Relaxed point defects in BaCaTe2 (R-3m)

Each is one defect in a periodic cell, named by the atoms that it adds and removes. Nearby atoms may have rearranged, and its site needn't be the most stable one. Unless it was free, the lattice is the bulk crystal's, which may come from another functional.

One Te vacancy (Ba16Ca16Te31, net moment 1 μB), relaxed in r2SCAN+rVV10:
63
Lattice="9.4357 -5.4477 -7.7382 0 10.8954 -7.7382 18.8713 10.8954 -7.7382" pbc="T T T"
Te 23.539 13.59 -21.125
Ca 25.812 14.902 -19.433
Ca 18.871 10.895 -19.34
Te 21.231 12.258 -17.614
Te 25.95 12.284 -17.61
Te 23.614 16.331 -17.61
Ba 14.156 5.46 -15.48
Ba 18.871 5.463 -15.463
Ba 23.587 5.46 -15.48
Ba 11.806 9.529 -15.48
Ba 16.518 9.537 -15.468
Ba 21.225 9.537 -15.468
Ba 25.937 9.529 -15.48
Ba 14.167 13.612 -15.463
Ba 18.871 13.613 -15.468
Ba 23.576 13.612 -15.463
Ba 16.522 17.697 -15.48
Ba 21.221 17.697 -15.48
Te 14.203 2.695 -13.386
Te 18.871 2.711 -13.365
Te 9.436 10.953 -13.386
Te 11.783 14.988 -13.365
Te 9.436 2.763 -13.28
Te 7.111 6.79 -13.28
Te 11.761 6.79 -13.28
Te 16.505 6.807 -13.333
Te 21.238 6.807 -13.333
Te 14.147 10.89 -13.333
Te 18.871 10.895 -13.331
Te 16.514 14.989 -13.333
Ca 11.931 4.007 -11.695
Ca 9.436 8.329 -11.695
Ca 9.436 -0.007 -11.598
Ca 16.528 4.081 -11.607
Ca 21.215 4.081 -11.607
Ca 4.712 8.175 -11.598
Ca 14.16 8.175 -11.598
Ca 18.871 8.174 -11.602
Ca 11.798 12.273 -11.607
Ca 16.515 12.256 -11.602
Ca 14.142 16.332 -11.607
Te 11.792 1.389 -9.872
Te 16.512 1.362 -9.875
Te 14.129 5.436 -9.872
Te 18.871 5.443 -9.87
Te 7.099 9.518 -9.872
Te 11.772 9.518 -9.872
Te 16.509 9.532 -9.858
Te 21.234 9.532 -9.858
Te 9.436 13.619 -9.875
Te 14.149 13.622 -9.87
Te 18.871 13.623 -9.858
Ba 9.436 2.731 -7.746
Ba 7.083 6.806 -7.746
Ba 11.788 6.806 -7.746
Te 4.724 -0.005 -5.595
Te 2.358 4.094 -5.595
Te 7.088 4.092 -5.627
Ca 2.357 1.361 -3.864
Ca 7.073 1.378 -3.869
Ca 4.73 5.437 -3.869
Te 4.722 2.726 -2.132
Ba 0 0 0.001
